Relaxed crystal structures

YGe3 (Cmcm), relaxed in r2SCAN+rVV10:
{"group": "Cmcm", "cell": {"a": 3.941, "b": 21.813, "c": 3.872}, "sites": [["Y", "4c", 0, 0.4168, 0.25], ["Ge", "4c", 0, 0.0376, 0.25], ["Ge", "4c", 0, 0.1699, 0.25], ["Ge", "4c", 0, 0.2872, 0.25]]}

LaRhSi2 (Cmcm), relaxed in r2SCAN+rVV10:
{"group": "Cmcm", "cell": {"a": 4.322, "b": 16.92, "c": 4.193}, "sites": [["La", "4c", 0, 0.1058, 0.25], ["Rh", "4c", 0, 0.3194, 0.25], ["Si", "4c", 0, 0.46, 0.25], ["Si", "4c", 0, 0.7506, 0.25]]}

CaBeSi2 (Cmcm), relaxed in r2SCAN+rVV10:
{"group": "Cmcm", "cell": {"a": 4.089, "b": 16.399, "c": 4.008}, "sites": [["Ca", "4c", 0, 0.105, 0.25], ["Si", "4c", 0, 0.3218, 0.25], ["Si", "4c", 0, 0.4646, 0.25], ["Be", "4c", 0, 0.7492, 0.25]]}

BeAlB2 (Cmcm), relaxed in LDA:
{"group": "Cmcm", "cell": {"a": 3.137, "b": 13.482, "c": 3.041}, "sites": [["Al", "4c", 0, 0.0977, 0.25], ["B", "4c", 0, 0.3412, 0.25], ["B", "4c", 0, 0.4676, 0.25], ["Be", "4c", 0, 0.7482, 0.25]]}

LaBi2Te (Cmcm), relaxed in r2SCAN+rVV10:
{"group": "Cmcm", "cell": {"a": 4.491, "b": 27.442, "c": 4.361}, "sites": [["La", "4c", 0, 0.1753, 0.25], ["Te", "4c", 0, 0.2965, 0.25], ["Bi", "4c", 0, 0.5518, 0.25], ["Bi", "4c", 0, 0.9195, 0.25]]}

LaSb2Te (Cmcm), relaxed in r2SCAN+rVV10:
{"group": "Cmcm", "cell": {"a": 4.364, "b": 27.108, "c": 4.259}, "sites": [["La", "4c", 0, 0.1703, 0.25], ["Te", "4c", 0, 0.2954, 0.25], ["Sb", "4c", 0, 0.551, 0.25], ["Sb", "4c", 0, 0.9236, 0.25]]}

LuGe3 (Cmcm), relaxed in LDA:
{"group": "Cmcm", "cell": {"a": 3.891, "b": 19.862, "c": 3.818}, "sites": [["Lu", "4c", 0, 0.4193, 0.25], ["Ge", "4c", 0, 0.0419, 0.25], ["Ge", "4c", 0, 0.6886, 0.25], ["Ge", "4c", 0, 0.8128, 0.25]]}

LuSi3 (Cmcm), relaxed in r2SCAN+rVV10:
{"group": "Cmcm", "cell": {"a": 3.767, "b": 20.141, "c": 3.724}, "sites": [["Lu", "4c", 0, 0.4163, 0.25], ["Si", "4c", 0, 0.0356, 0.25], ["Si", "4c", 0, 0.6919, 0.25], ["Si", "4c", 0, 0.8091, 0.25]]}

LuGe2Si (Cmcm), relaxed in r2SCAN+rVV10:
{"group": "Cmcm", "cell": {"a": 3.905, "b": 20.221, "c": 3.809}, "sites": [["Lu", "4c", 0, 0.4199, 0.25], ["Si", "4c", 0, 0.0358, 0.25], ["Ge", "4c", 0, 0.6896, 0.25], ["Ge", "4c", 0, 0.8122, 0.25]]}

CaGe3 (Cmcm), relaxed in LDA:
{"group": "Cmcm", "cell": {"a": 3.849, "b": 22.088, "c": 3.86}, "sites": [["Ca", "4c", 0, 0.4137, 0.25], ["Ge", "4c", 0, 0.0338, 0.25], ["Ge", "4c", 0, 0.6946, 0.25], ["Ge", "4c", 0, 0.8071, 0.25]]}

HfGe3 (Cmcm), relaxed in LDA:
{"group": "Cmcm", "cell": {"a": 3.789, "b": 19.199, "c": 3.788}, "sites": [["Hf", "4c", 0, 0.419, 0.25], ["Ge", "4c", 0, 0.0459, 0.25], ["Ge", "4c", 0, 0.6861, 0.25], ["Ge", "4c", 0, 0.8141, 0.25]]}

ZrGe3 (Cmcm), relaxed in r2SCAN+rVV10:
{"group": "Cmcm", "cell": {"a": 3.853, "b": 19.704, "c": 3.831}, "sites": [["Zr", "4c", 0, 0.417, 0.25], ["Ge", "4c", 0, 0.0439, 0.25], ["Ge", "4c", 0, 0.6877, 0.25], ["Ge", "4c", 0, 0.8122, 0.25]]}

ThGe3 (Cmcm), relaxed in r2SCAN+rVV10:
{"group": "Cmcm", "cell": {"a": 4.096, "b": 21.589, "c": 4.003}, "sites": [["Th", "4c", 0, 0.4134, 0.25], ["Ge", "4c", 0, 0.0376, 0.25], ["Ge", "4c", 0, 0.6935, 0.25], ["Ge", "4c", 0, 0.8071, 0.25]]}

SrAl2Si (Cmcm), relaxed in r2SCAN+rVV10:
{"group": "Cmcm", "cell": {"a": 4.601, "b": 17.966, "c": 4.304}, "sites": [["Sr", "4c", 0, 0.0967, 0.25], ["Al", "4c", 0, 0.3321, 0.25], ["Si", "4c", 0, 0.4694, 0.25], ["Al", "4c", 0, 0.7521, 0.25]]}

CaZnSi2 (Cmcm), relaxed in r2SCAN+rVV10:
{"group": "Cmcm", "cell": {"a": 4.226, "b": 16.8, "c": 4.204}, "sites": [["Ca", "4c", 0, 0.1001, 0.25], ["Si", "4c", 0, 0.3307, 0.25], ["Si", "4c", 0, 0.4688, 0.25], ["Zn", "4c", 0, 0.7496, 0.25]]}

CaZnSi2 (Cmcm), relaxed in LDA:
{"group": "Cmcm", "cell": {"a": 4.115, "b": 16.659, "c": 4.149}, "sites": [["Ca", "4c", 0, 0.1005, 0.25], ["Si", "4c", 0, 0.3308, 0.25], ["Si", "4c", 0, 0.4688, 0.25], ["Zn", "4c", 0, 0.7491, 0.25]]}

SrGa2Si (Cmcm), relaxed in r2SCAN+rVV10:
{"group": "Cmcm", "cell": {"a": 4.609, "b": 17.406, "c": 4.283}, "sites": [["Sr", "4c", 0, 0.1, 0.25], ["Ga", "4c", 0, 0.3288, 0.25], ["Si", "4c", 0, 0.4688, 0.25], ["Ga", "4c", 0, 0.7525, 0.25]]}
